Relaxed point defects in Lu4Hf3O12 (P-1)

Each is one defect in a periodic cell, named by the atoms that it adds and removes. Nearby atoms may have rearranged, and its site needn't be the most stable one. Unless it was free, the lattice is the bulk crystal's, which may come from another functional.

Lu in place of one O atom (Hf18Lu25O71, charge +5), relaxed in r2SCAN:
114
Lattice="-7.2972 6.2581 -0.0024 2.0277 2.4069 -12.1709 -11.4948 -6.2566 -0.0018" pbc="T T T"
O -2.742 4.822 -11.77
O -8.98 4.902 -11.787
O -8.049 -1.195 -11.692
O -11.186 3.384 -11.702
O -4.9 3.379 -11.708
O -10.161 -3.066 -11.507
Lu -13.176 4.214 -11.495
Lu -6.902 4.178 -11.482
Lu -0.687 4.089 -11.413
Hf -11.13 1.279 -10.965
Hf -4.97 1.275 -11.003
O -13.191 1.663 -11.013
O -6.989 1.739 -11.022
O -0.888 1.682 -10.922
Hf -6.192 7.503 -10.642
O -10.822 -0.621 -10.261
O -4.612 -0.593 -10.261
O -5.604 5.633 -10.187
Lu -10.015 4.418 -9.942
Lu -3.752 4.357 -9.923
Lu -8.923 -1.852 -9.822
O -9.801 2.144 -9.665
O -3.58 2.111 -9.662
O -16.071 2.088 -9.614
O -6.662 -2.414 -9.489
O -7.703 3.839 -9.459
O -1.465 3.824 -9.389
Hf -14.063 1.813 -9.07
Hf -7.826 1.817 -9.094
Hf -1.69 1.799 -9.001
O -12.122 1.348 -8.703
O 0.353 1.304 -8.703
O -5.882 1.369 -8.689
O -14.385 -0.214 -8.647
O -8.105 -0.206 -8.592
O -9.208 6.041 -8.585
Lu -11.91 -0.818 -8.313
Lu -5.674 -0.8 -8.299
Lu -6.683 5.353 -8.292
O -10.036 -1.99 -7.974
O -4.779 4.241 -7.971
O -11.095 4.292 -7.992
Lu -9.66 -3.987 -7.294
Lu -10.748 2.287 -7.296
O -14.726 2.119 -7.179
O -8.493 2.084 -7.166
Lu -4.537 2.247 -7.21
O -2.306 2.018 -7.07
Hf -15.09 -0.749 -6.796
Hf -8.832 -0.72 -6.716
Hf -2.66 -0.717 -6.705
O -10.655 0.166 -6.588
O -5.42 6.405 -6.63
O -13.049 -1.416 -6.543
O -6.779 -1.357 -6.509
O -4.466 0.154 -6.495
O -7.847 4.851 -6.547
O -11.309 -3.993 -5.674
O -8.912 -2.509 -5.665
O -9.983 3.775 -5.652
O -12.314 2.244 -5.631
O -3.699 3.797 -5.606
Hf -6.834 -3.099 -5.484
O -6.061 2.282 -5.505
Hf -7.961 3.084 -5.495
Hf -1.655 3.126 -5.429
Lu -7.094 6.412 -5.222
O -14.369 0.348 -5.11
Lu -12.133 0.098 -5.022
O -8.251 0.273 -5.006
Lu -6.025 0.118 -4.87
O -1.979 0.262 -4.914
O -11.959 -1.889 -4.175
O -5.699 -1.874 -4.156
O -6.903 4.458 -4.119
Lu -10.055 -3.068 -3.918
Lu -4.712 3.061 -3.866
Lu -11.16 3.158 -3.888
O -16.996 0.92 -3.761
O -8.77 2.507 -3.658
O -7.594 -3.617 -3.553
O -2.41 2.596 -3.495
O -10.939 0.974 -3.429
O -4.6 0.981 -3.359
Hf -14.932 0.678 -3.327
Hf -8.975 0.489 -3.101
Hf -2.635 0.549 -2.996
O -9.065 -1.489 -2.723
O -15.383 -1.336 -2.697
O -10.143 4.766 -2.664
Lu -5.943 5.534 -2.588
O -6.99 0.35 -2.464
O -13.251 0.293 -2.392
Lu -8.19 3.91 -2.259
Lu -6.747 -1.971 -2.198
Lu -12.983 -1.939 -2.215
O -0.608 0.145 -2.16
O -11.151 -3.2 -1.959
O -12.207 2.991 -1.896
O -5.95 3.266 -1.855
O -9.723 0.745 -1.143
O -3.479 0.674 -1.083
Hf -5.565 1.086 -1.112
Hf -11.798 1.166 -1.102
O -16.71 0.365 -0.879
Hf -11.063 -4.777 -0.809
Lu -3.631 -1.77 -0.572
Lu -9.816 -1.672 -0.643
O -5.612 -0.919 -0.469
O -13.939 -2.616 -0.406
O -7.765 -2.498 -0.376
Lu -15.894 -1.948 -0.444
O -11.853 -0.948 -0.439
O -8.679 3.95 -0.229

Lu in place of one O atom (Hf18Lu25O71, charge -1), loosely relaxed in r2SCAN:
114
Lattice="-7.2972 6.2581 -0.0024 2.0277 2.4069 -12.1709 -11.4948 -6.2566 -0.0018" pbc="T T T"
O -7.993 -1.391 -11.8
O -8.998 4.885 -11.836
O -2.766 4.869 -11.802
O -10.159 -2.896 -11.734
O -11.187 3.368 -11.724
O -4.923 3.362 -11.702
Lu -13.174 4.205 -11.532
Lu -6.912 4.195 -11.524
Lu -0.655 4.2 -11.509
O -13.322 1.698 -11.088
Hf -6.003 7.545 -11.059
Hf -11.26 1.284 -11.04
Hf -4.971 1.296 -11.007
O -7.024 1.678 -11.001
O -0.758 1.684 -11.029
O -10.808 -0.572 -10.258
O -4.569 -0.559 -10.258
O -5.59 5.705 -10.264
Lu -8.985 -1.845 -9.969
Lu -3.754 4.397 -9.958
Lu -10.001 4.465 -10.018
O -16.088 2.154 -9.718
O -9.814 2.179 -9.716
O -3.544 2.156 -9.674
O -6.615 -2.432 -9.478
O -7.679 3.87 -9.485
O -1.408 3.867 -9.465
Hf -14.148 1.809 -9.16
Hf -7.846 1.82 -9.072
Hf -1.577 1.841 -9.095
O -12.174 1.31 -8.85
O -14.404 -0.225 -8.659
O -5.874 1.403 -8.71
O 0.385 1.385 -8.721
O -9.152 6.084 -8.657
O -8.036 -0.235 -8.647
Lu -11.914 -0.803 -8.273
Lu -5.686 -0.778 -8.318
Lu -6.71 5.486 -8.333
O -11.062 4.402 -8.052
O -10.073 -2 -7.995
O -4.826 4.305 -7.995
Lu -10.787 2.362 -7.662
Lu -9.696 -4.018 -7.278
Lu -4.489 2.298 -7.274
O -14.722 1.978 -7.21
O -2.255 2.138 -7.178
O -8.457 2.281 -7.187
Hf -8.776 -0.925 -6.786
Hf -15.119 -0.666 -6.751
Hf -9.896 5.556 -6.728
O -4.429 0.196 -6.558
O -6.663 -1.539 -6.54
O -13.068 -1.325 -6.477
O -7.832 5.061 -6.52
O -5.469 6.429 -6.548
O -11.337 -3.968 -5.661
O -9.987 3.802 -5.671
O -3.718 3.812 -5.653
O -8.839 -2.723 -5.649
O -12.215 2.12 -5.623
O -6.044 2.258 -5.613
Hf -7.779 3.286 -5.487
Lu -9.808 1.319 -5.354
Hf -14.11 2.976 -5.445
Hf -1.692 3.12 -5.434
O -8.124 0.017 -4.981
O -14.596 0.375 -5.012
O -2.018 0.367 -5
Lu -5.977 0.076 -4.93
Lu -7.057 6.471 -4.885
Lu -12.399 0.066 -4.71
O -5.703 -1.913 -4.163
O -12.065 -1.935 -4.111
O -6.65 4.479 -4.143
Lu -10.112 -2.958 -3.909
Lu -4.817 3.183 -3.857
Lu -11.168 3.289 -3.811
O -8.566 2.518 -3.682
O -7.493 -3.699 -3.487
O -4.628 0.999 -3.459
O -17.166 1.125 -3.463
O -2.444 2.602 -3.529
O -10.948 1.118 -3.297
Hf -15.236 0.596 -3.056
Hf -2.666 0.58 -3.065
Hf -8.895 0.474 -2.995
O -15.372 -1.453 -2.685
O -10.079 4.794 -2.692
O -9.074 -1.541 -2.628
O -13.254 0.223 -2.479
O -0.696 0.264 -2.503
O -6.916 0.209 -2.42
Lu -7.802 4.224 -2.252
Lu -13.065 -2.025 -2.164
Lu -6.773 -2.022 -2.186
O -11.211 -3.279 -1.905
O -5.956 2.947 -1.93
O -12.228 3.016 -1.864
Hf -10.791 -5.124 -1.171
O -16.039 0.742 -1.152
Hf -11.788 1.115 -1.195
O -9.754 0.654 -1.073
O -3.48 0.715 -1.138
Hf -5.551 1.089 -1.138
Lu -16.16 -1.824 -0.657
Lu -9.877 -1.807 -0.604
Lu -3.592 -1.794 -0.637
O -11.885 -0.967 -0.456
O -6.641 5.298 -0.488
O -5.572 -0.957 -0.396
O -8.776 3.783 -0.379
O -14.051 -2.488 -0.334
O -7.758 -2.463 -0.332

Lu in place of one O atom (Hf18Lu25O71, charge -3), loosely relaxed in r2SCAN:
114
Lattice="-7.2972 6.2581 -0.0024 2.0277 2.4069 -12.1709 -11.4948 -6.2566 -0.0018" pbc="T T T"
O -2.769 4.864 -11.856
O -8.009 -1.372 -11.813
O -9.011 4.883 -11.788
O -10.173 -2.906 -11.718
O -4.909 3.363 -11.715
O -11.214 3.385 -11.621
Lu -6.911 4.197 -11.56
Lu -0.651 4.215 -11.585
Lu -13.206 4.217 -11.518
O -13.349 1.677 -11.092
O -6.99 1.729 -11.067
Hf -5.97 7.538 -11.053
Hf -11.259 1.331 -11.001
Hf -4.951 1.299 -10.966
O -0.721 1.63 -11.001
O -10.82 -0.562 -10.301
O -5.573 5.704 -10.265
O -4.596 -0.56 -10.216
Lu -10.028 4.433 -9.969
Lu -3.722 4.398 -10.003
Lu -8.979 -1.844 -9.925
O -16.042 2.136 -9.799
O -9.775 2.189 -9.724
O -3.521 2.168 -9.675
O -1.403 3.837 -9.562
O -6.651 -2.417 -9.457
O -7.643 3.903 -9.485
Hf -14.121 1.826 -9.187
Hf -7.818 1.87 -9.205
Hf -1.53 1.838 -9.086
O -12.13 1.465 -8.881
O -8.025 -0.143 -8.837
O -5.846 1.437 -8.754
O -14.296 -0.224 -8.736
O -9.136 6.086 -8.664
O 0.403 1.424 -8.607
Lu -11.98 -0.767 -8.442
Lu -5.743 -0.789 -8.277
Lu -6.66 5.501 -8.289
O -9.925 -1.96 -7.983
O -11.072 4.321 -8.014
O -4.728 4.385 -8.02
Lu -10.721 2.339 -7.287
Lu -4.476 2.36 -7.319
O -14.812 1.808 -7.211
O -8.461 1.995 -7.234
O -2.25 2.196 -7.183
Lu -9.723 -3.853 -7.084
O -10.743 0.209 -7.046
Hf -15.065 -0.54 -6.775
Hf -8.81 -0.186 -6.788
Hf -9.811 5.514 -6.765
O -4.354 0.207 -6.683
O -13.02 -1.274 -6.551
O -7.811 4.869 -6.571
O -6.968 -1.366 -6.529
O -5.469 6.426 -6.506
O -12.158 2.115 -5.674
O -5.93 2.307 -5.673
O -9.926 3.814 -5.674
O -11.424 -4.023 -5.586
O -3.705 3.944 -5.647
Hf -1.738 3.232 -5.456
Hf -14.139 2.48 -5.37
Hf -7.998 2.801 -5.367
Lu -11.623 0.02 -5.087
Lu -5.69 0.109 -5.011
O -2.035 0.263 -5.011
O -7.763 0.618 -5.01
O -14.523 0.442 -4.948
Lu -7.071 6.298 -4.946
Lu -8.038 -1.579 -4.476
O -5.696 -1.957 -4.206
O -6.817 4.302 -4.179
O -12.131 -1.852 -4.133
Lu -11.059 3.12 -3.91
Lu -4.875 3.223 -3.905
Lu -10.369 -3.151 -3.835
O -2.467 2.606 -3.586
O -17.25 0.983 -3.379
O -4.67 1.046 -3.385
O -8.746 2.618 -3.396
O -7.543 -3.656 -3.347
Hf -9.074 0.58 -3.185
O -11.138 0.97 -3.179
Hf -2.666 0.572 -3.074
Hf -15.228 0.608 -2.993
O -9.277 -1.573 -2.673
O -15.409 -1.453 -2.706
O -10.152 4.818 -2.734
O -7.033 0.089 -2.392
O -0.765 0.26 -2.449
Lu -13.127 -1.927 -2.187
O -13.428 0.279 -2.152
Lu -7.832 4.257 -2.243
Lu -6.578 -2.08 -2.043
O -11.349 -3.31 -1.861
O -5.988 2.946 -1.942
O -12.097 3.012 -1.873
Hf -5.601 1.076 -1.208
Hf -10.817 -5.135 -1.137
O -16.082 0.719 -1.097
O -9.76 0.663 -1.105
O -3.503 0.683 -1.144
Hf -11.792 1.101 -1.132
Lu -16.173 -1.823 -0.673
Lu -9.882 -1.783 -0.641
Lu -3.548 -1.795 -0.648
O -6.658 5.288 -0.493
O -14.068 -2.459 -0.358
O -11.874 -0.962 -0.41
O -8.775 3.766 -0.381
O -7.75 -2.466 -0.318
O -5.534 -0.977 -0.35

Lu in place of one O atom (Hf18Lu25O71, charge +2, atomic moments summing to 0.8 μB), loosely relaxed in r2SCAN:
114
Lattice="-7.2972 6.2581 -0.0024 2.0277 2.4069 -12.1709 -11.4948 -6.2566 -0.0018" pbc="T T T"
O -7.994 -1.405 -11.794
O -9.013 4.888 -11.817
O -2.76 4.858 -11.81
O -10.153 -2.91 -11.74
O -11.188 3.372 -11.715
O -4.93 3.354 -11.725
Lu -13.187 4.198 -11.512
Lu -6.902 4.219 -11.489
Lu -0.647 4.188 -11.533
O -13.323 1.706 -11.089
Hf -6.006 7.535 -11.064
Hf -11.274 1.259 -11.04
Hf -4.965 1.289 -11.024
O -7.034 1.681 -11.002
O -0.759 1.671 -11.032
O -10.822 -0.588 -10.258
O -5.595 5.69 -10.265
O -4.583 -0.562 -10.241
Lu -9.006 -1.862 -9.989
Lu -3.755 4.389 -9.961
Lu -10.004 4.49 -9.986
O -16.108 2.144 -9.713
O -3.562 2.142 -9.672
O -9.837 2.186 -9.694
O -6.641 -2.431 -9.454
O -1.428 3.849 -9.491
O -7.691 3.873 -9.459
Hf -14.178 1.809 -9.175
Hf -7.827 1.842 -9.085
Hf -1.588 1.822 -9.101
O -12.187 1.283 -8.876
O -5.899 1.398 -8.673
O 0.373 1.368 -8.721
O -14.393 -0.23 -8.646
O -8.094 -0.227 -8.634
O -9.195 6.078 -8.622
Lu -11.99 -0.844 -8.332
Lu -5.695 -0.777 -8.311
Lu -6.688 5.48 -8.322
O -10.079 -1.989 -7.974
O -11.09 4.343 -8.023
O -4.815 4.3 -7.989
Lu -10.835 2.328 -7.713
Lu -9.73 -4.043 -7.281
Lu -4.464 2.29 -7.282
O -14.739 2.023 -7.218
O -2.229 2.147 -7.174
O -8.524 2.227 -7.174
Hf -8.78 -0.964 -6.822
Hf -15.12 -0.676 -6.744
Hf -2.604 -0.699 -6.703
O -6.747 -1.478 -6.519
O -13.037 -1.296 -6.467
O -4.442 0.169 -6.54
O -7.825 5.054 -6.521
O -5.458 6.424 -6.536
O -8.873 -2.675 -5.668
O -12.189 2.162 -5.668
O -3.69 3.815 -5.655
O -11.311 -3.978 -5.633
O -6.037 2.253 -5.63
O -9.946 3.791 -5.612
Hf -14.149 2.969 -5.453
Hf -7.716 3.324 -5.484
Lu -9.778 1.468 -5.385
Hf -1.655 3.135 -5.44
O -8.306 0.046 -4.953
O -2.015 0.342 -5.001
O -14.562 0.431 -5.021
Lu -6.022 0.114 -4.919
Lu -7.056 6.469 -4.871
Lu -12.408 0.089 -4.747
O -5.742 -1.897 -4.177
O -11.978 -1.897 -4.135
O -6.633 4.468 -4.147
Lu -10.075 -3.019 -3.865
Lu -4.778 3.182 -3.856
Lu -11.222 3.37 -3.793
O -8.49 2.468 -3.675
O -7.549 -3.67 -3.51
O -4.622 0.986 -3.481
O -10.799 1.074 -3.49
O -2.403 2.607 -3.543
O -17.153 1.089 -3.445
Hf -2.655 0.584 -3.073
Hf -15.22 0.591 -3.044
Hf -8.84 0.511 -2.835
O -15.328 -1.445 -2.696
O -10.074 4.788 -2.695
O -9.075 -1.482 -2.623
O -13.192 0.263 -2.521
O -0.686 0.258 -2.513
O -6.916 0.209 -2.444
Lu -13.033 -2.017 -2.186
Lu -6.779 -2.043 -2.174
Lu -7.772 4.238 -2.23
O -11.183 -3.282 -1.906
O -5.928 2.942 -1.941
O -12.219 2.965 -1.906
Hf -10.782 -5.144 -1.171
O -16.017 0.742 -1.15
O -9.774 0.697 -1.079
O -3.477 0.702 -1.146
Hf -11.847 1.112 -1.09
Hf -5.521 1.106 -1.121
Lu -16.143 -1.824 -0.664
Lu -9.891 -1.844 -0.584
Lu -3.583 -1.79 -0.631
O -6.634 5.287 -0.498
O -11.879 -0.958 -0.449
O -5.582 -0.974 -0.427
O -8.777 3.767 -0.387
O -14.033 -2.484 -0.349
O -7.768 -2.475 -0.335

Lu in place of one O atom (Hf18Lu25O71, charge +4, atomic moments summing to 0.5 μB), loosely relaxed in r2SCAN:
114
Lattice="-7.2972 6.2581 -0.0024 2.0277 2.4069 -12.1709 -11.4948 -6.2566 -0.0018" pbc="T T T"
O -2.734 4.777 -11.751
O -8.997 4.88 -11.781
O -8.034 -1.213 -11.676
O -11.189 3.371 -11.698
O -4.906 3.368 -11.705
O -10.12 -3.031 -11.541
Lu -13.164 4.231 -11.527
Lu -6.906 4.167 -11.476
Lu -0.653 4.089 -11.425
Hf -11.178 1.277 -10.972
Hf -4.974 1.283 -10.994
O -13.264 1.699 -11.048
O -7.006 1.733 -11.011
O -0.847 1.699 -10.952
Hf -6.132 7.505 -10.72
O -4.595 -0.586 -10.256
O -10.83 -0.611 -10.243
O -5.588 5.632 -10.197
Lu -10.02 4.404 -9.935
Lu -3.744 4.356 -9.9
Lu -8.944 -1.842 -9.822
O -9.805 2.131 -9.675
O -3.566 2.113 -9.655
O -16.086 2.121 -9.577
O -6.662 -2.408 -9.49
O -7.708 3.838 -9.449
O -1.444 3.824 -9.39
Hf -14.083 1.826 -9.078
Hf -7.841 1.817 -9.086
Hf -1.657 1.8 -9.019
O 0.37 1.308 -8.743
O -12.129 1.36 -8.739
O -5.885 1.369 -8.695
O -14.384 -0.209 -8.627
O -8.115 -0.207 -8.576
O -9.201 6.04 -8.58
Lu -11.93 -0.808 -8.3
Lu -5.681 -0.804 -8.301
Lu -6.684 5.372 -8.303
O -10.053 -1.978 -7.962
O -11.1 4.274 -7.987
O -4.783 4.254 -7.959
Lu -9.674 -3.985 -7.305
Lu -10.763 2.268 -7.277
O -14.735 2.085 -7.163
O -8.508 2.073 -7.152
Lu -4.522 2.255 -7.227
O -2.29 2.049 -7.091
Hf -15.103 -0.707 -6.745
Hf -8.855 -0.72 -6.702
Hf -9.955 5.52 -6.709
O -5.452 6.414 -6.65
O -10.684 0.161 -6.552
O -13.065 -1.378 -6.516
O -6.791 -1.377 -6.507
O -4.461 0.149 -6.513
O -7.843 4.831 -6.546
O -11.331 -3.987 -5.686
O -8.929 -2.515 -5.657
O -12.33 2.235 -5.621
O -9.985 3.754 -5.645
O -3.708 3.801 -5.608
Hf -6.855 -3.12 -5.469
O -6.061 2.264 -5.521
Hf -7.948 3.077 -5.481
Hf -1.665 3.144 -5.433
Lu -7.101 6.414 -5.216
Lu -12.204 0.105 -4.959
O -14.445 0.337 -5.005
O -8.252 0.273 -4.998
Lu -6.021 0.101 -4.884
O -1.996 0.236 -4.934
O -11.972 -1.897 -4.153
O -5.698 -1.886 -4.154
O -6.845 4.45 -4.113
Lu -10.077 -3.086 -3.912
Lu -4.712 3.037 -3.865
Lu -11.155 3.163 -3.876
O -17.021 0.906 -3.838
O -8.73 2.52 -3.624
O -7.605 -3.587 -3.54
O -2.416 2.582 -3.512
O -4.591 0.943 -3.394
O -10.925 0.994 -3.428
Hf -8.971 0.491 -3.094
Hf -14.983 0.741 -3.149
Hf -2.62 0.538 -3.004
O -9.1 -1.49 -2.718
O -15.388 -1.392 -2.644
O -10.129 4.753 -2.647
Lu -5.912 5.542 -2.586
O -6.99 0.311 -2.46
O -13.221 0.268 -2.414
Lu -13.026 -1.966 -2.197
Lu -6.75 -1.963 -2.191
O -0.6 0.181 -2.241
Lu -8.148 3.944 -2.221
O -11.188 -3.238 -1.934
O -12.221 2.976 -1.89
O -5.93 3.123 -1.892
O -16.291 0.847 -1.285
O -9.73 0.724 -1.133
O -3.471 0.69 -1.103
Hf -11.795 1.146 -1.098
Hf -5.562 1.08 -1.122
Hf -10.928 -4.822 -0.839
Lu -3.634 -1.791 -0.567
Lu -9.83 -1.677 -0.636
O -5.603 -0.932 -0.455
O -13.974 -2.585 -0.36
O -7.766 -2.458 -0.362
Lu -15.983 -2.002 -0.423
O -11.867 -0.96 -0.434
O -8.737 3.875 -0.231

Lu in place of one O atom (Hf18Lu25O71, charge -2, atomic moments summing to 0.8 μB), loosely relaxed in r2SCAN:
114
Lattice="-7.2972 6.2581 -0.0024 2.0277 2.4069 -12.1709 -11.4948 -6.2566 -0.0018" pbc="T T T"
O -7.998 -1.388 -11.791
O -8.996 4.875 -11.833
O -2.769 4.867 -11.808
O -10.16 -2.895 -11.735
O -11.194 3.368 -11.72
O -4.924 3.357 -11.698
Lu -13.178 4.202 -11.529
Lu -6.916 4.178 -11.531
Lu -0.654 4.198 -11.508
O -13.345 1.706 -11.103
Hf -6.001 7.544 -11.062
Hf -11.271 1.292 -11.032
Hf -4.975 1.292 -10.994
O -7.029 1.68 -10.994
O -0.753 1.677 -11.028
O -10.804 -0.573 -10.263
O -5.588 5.703 -10.268
O -4.572 -0.565 -10.246
Lu -3.748 4.393 -9.966
Lu -10.002 4.455 -10.015
Lu -8.98 -1.837 -9.945
O -16.094 2.155 -9.714
O -9.815 2.18 -9.719
O -3.543 2.153 -9.672
O -6.621 -2.433 -9.473
O -7.675 3.867 -9.485
O -1.41 3.859 -9.476
Hf -14.152 1.804 -9.167
Hf -7.861 1.812 -9.059
Hf -1.572 1.84 -9.095
O -12.172 1.329 -8.901
O -14.397 -0.228 -8.681
O -5.878 1.407 -8.713
O 0.388 1.378 -8.717
O -9.145 6.077 -8.663
O -8.043 -0.227 -8.638
Lu -11.897 -0.789 -8.274
Lu -5.699 -0.779 -8.312
Lu -6.709 5.48 -8.334
O -11.062 4.401 -8.05
O -10.094 -2.019 -7.986
O -4.814 4.316 -8.005
Lu -10.797 2.349 -7.646
Lu -9.685 -4.024 -7.276
Lu -4.492 2.309 -7.285
O -14.709 1.926 -7.201
O -2.264 2.133 -7.187
O -8.496 2.284 -7.184
Hf -15.1 -0.645 -6.759
Hf -8.792 -0.942 -6.73
Hf -9.884 5.56 -6.734
O -4.417 0.206 -6.582
O -6.642 -1.567 -6.536
O -13.064 -1.34 -6.495
O -7.824 5.049 -6.518
O -5.467 6.423 -6.544
O -11.345 -3.959 -5.671
O -9.982 3.835 -5.655
O -3.719 3.821 -5.657
O -8.818 -2.753 -5.64
O -12.2 2.146 -5.625
O -6.025 2.279 -5.618
Hf -7.789 3.264 -5.48
Lu -9.846 1.285 -5.39
Hf -14.086 2.969 -5.438
Hf -1.713 3.107 -5.437
O -8.016 0.142 -5.028
O -14.576 0.354 -5.007
O -2.015 0.387 -5.002
Lu -5.924 0.074 -4.941
Lu -7.049 6.477 -4.882
Lu -12.364 0.053 -4.729
O -12.128 -1.954 -4.106
O -5.687 -1.906 -4.15
O -6.664 4.478 -4.135
Lu -10.147 -2.882 -3.934
Lu -4.82 3.191 -3.859
Lu -11.151 3.295 -3.808
O -8.618 2.526 -3.668
O -17.154 1.159 -3.486
O -14.726 2.547 -3.482
O -2.469 2.605 -3.519
O -4.628 1.011 -3.445
O -10.968 1.13 -3.296
Hf -15.233 0.611 -3.065
Hf -2.665 0.589 -3.059
Hf -8.915 0.423 -3.031
O -15.386 -1.446 -2.679
O -10.08 4.808 -2.682
O -9.029 -1.588 -2.596
O -13.259 0.213 -2.467
O -0.691 0.272 -2.509
O -6.918 0.192 -2.414
Lu -7.817 4.213 -2.257
Lu -13.088 -2.016 -2.155
Lu -6.762 -2.025 -2.175
O -11.219 -3.264 -1.904
O -5.966 2.944 -1.932
O -12.21 3.021 -1.854
Hf -10.795 -5.108 -1.174
O -16.047 0.762 -1.159
Hf -11.784 1.109 -1.209
O -9.763 0.634 -1.082
O -3.481 0.714 -1.135
Hf -5.563 1.078 -1.148
Lu -16.175 -1.828 -0.66
Lu -9.878 -1.801 -0.595
Lu -3.595 -1.798 -0.633
O -6.649 5.3 -0.493
O -11.892 -0.971 -0.448
O -5.568 -0.96 -0.379
O -8.78 3.773 -0.377
O -14.066 -2.486 -0.323
O -7.754 -2.465 -0.312

Lu in place of one Hf atom (Hf17Lu25O72, charge -1), loosely relaxed in r2SCAN:
114
Lattice="-7.2972 6.2581 -0.0024 2.0277 2.4069 -12.1709 -11.4948 -6.2566 -0.0018" pbc="T T T"
O -7.988 -1.386 -11.823
O -9.02 4.883 -11.801
O -2.753 4.893 -11.8
O -10.154 -2.898 -11.729
O -11.184 3.368 -11.716
O -4.902 3.374 -11.693
Lu -13.179 4.211 -11.529
Lu -6.91 4.208 -11.518
Lu -0.644 4.219 -11.525
O -13.297 1.683 -11.05
O -7.004 1.716 -11.053
Hf -11.237 1.291 -11.015
Hf -4.954 1.294 -11.014
O -0.753 1.677 -11.023
Hf -5.992 7.541 -11.02
O -10.833 -0.565 -10.271
O -4.555 -0.564 -10.253
O -5.593 5.688 -10.247
Lu -8.98 -1.847 -9.961
Lu -9.997 4.406 -9.956
Lu -3.729 4.407 -9.953
O -16.055 2.137 -9.721
O -3.526 2.14 -9.687
O -9.796 2.155 -9.723
O -6.62 -2.411 -9.474
O -7.686 3.875 -9.476
O -1.426 3.863 -9.479
Hf -14.107 1.837 -9.114
Hf -7.838 1.822 -9.128
Hf -1.561 1.84 -9.092
O -8.046 -0.191 -8.797
O -12.128 1.384 -8.779
O -5.861 1.403 -8.725
O 0.396 1.368 -8.709
O -14.386 -0.193 -8.622
O -9.151 6.063 -8.599
Lu -11.921 -0.794 -8.304
Lu -5.672 -0.784 -8.321
Lu -6.696 5.456 -8.295
O -10.089 -2.009 -8.063
O -11.067 4.279 -8.005
O -4.796 4.288 -8.002
Lu -9.717 -3.951 -7.255
Lu -10.787 2.265 -7.27
Lu -4.468 2.282 -7.28
O -8.536 2.036 -7.192
O -14.759 2.098 -7.178
O -2.225 2.138 -7.17
Lu -8.838 -0.612 -6.757
Hf -15.122 -0.705 -6.734
Hf -9.875 5.491 -6.727
O -10.823 0.197 -6.564
O -4.389 0.172 -6.563
O -13.078 -1.368 -6.523
O -6.714 -1.373 -6.498
O -7.827 4.814 -6.521
O -5.468 6.416 -6.544
O -6.04 2.252 -5.652
O -9.969 3.719 -5.652
O -3.708 3.783 -5.65
O -11.321 -4.032 -5.616
O -8.919 -2.547 -5.629
O -12.353 2.264 -5.605
Hf -6.894 -3.115 -5.44
Hf -7.925 3.001 -5.414
Hf -1.642 3.134 -5.443
O -14.531 0.306 -5.006
O -1.996 0.259 -5.004
O -8.152 0.526 -4.954
Lu -12.278 0.14 -4.919
Lu -5.965 0.126 -4.931
Lu -7.048 6.349 -4.913
O -11.96 -1.87 -4.178
O -6.75 4.34 -4.172
O -5.699 -1.861 -4.136
Lu -10.073 -3.066 -3.88
Lu -11.115 3.193 -3.856
Lu -4.844 3.201 -3.874
O -2.371 2.596 -3.56
O -7.59 -3.66 -3.514
O -17.155 1.014 -3.475
O -10.888 1.019 -3.461
O -4.627 1.035 -3.459
O -8.682 2.636 -3.486
Hf -15.186 0.578 -3.074
Hf -8.914 0.59 -3.053
Hf -2.663 0.568 -3.072
O -15.347 -1.46 -2.715
O -9.086 -1.445 -2.719
O -10.141 4.813 -2.696
O -13.234 0.261 -2.459
O -0.701 0.26 -2.481
O -6.977 0.268 -2.399
Lu -13.024 -1.995 -2.218
Lu -6.759 -1.992 -2.201
Lu -7.8 4.265 -2.21
O -11.174 -3.285 -1.927
O -12.205 2.971 -1.909
O -5.938 2.976 -1.918
O -16.015 0.722 -1.152
Hf -10.775 -5.138 -1.148
O -9.753 0.736 -1.136
O -3.48 0.738 -1.144
Hf -11.81 1.115 -1.14
Hf -5.541 1.128 -1.13
Lu -16.116 -1.799 -0.661
Lu -9.853 -1.803 -0.655
Lu -3.591 -1.807 -0.64
O -11.847 -0.958 -0.458
O -6.619 5.301 -0.46
O -14.012 -2.468 -0.378
O -7.748 -2.468 -0.358
O -5.576 -0.956 -0.436
O -8.778 3.786 -0.363
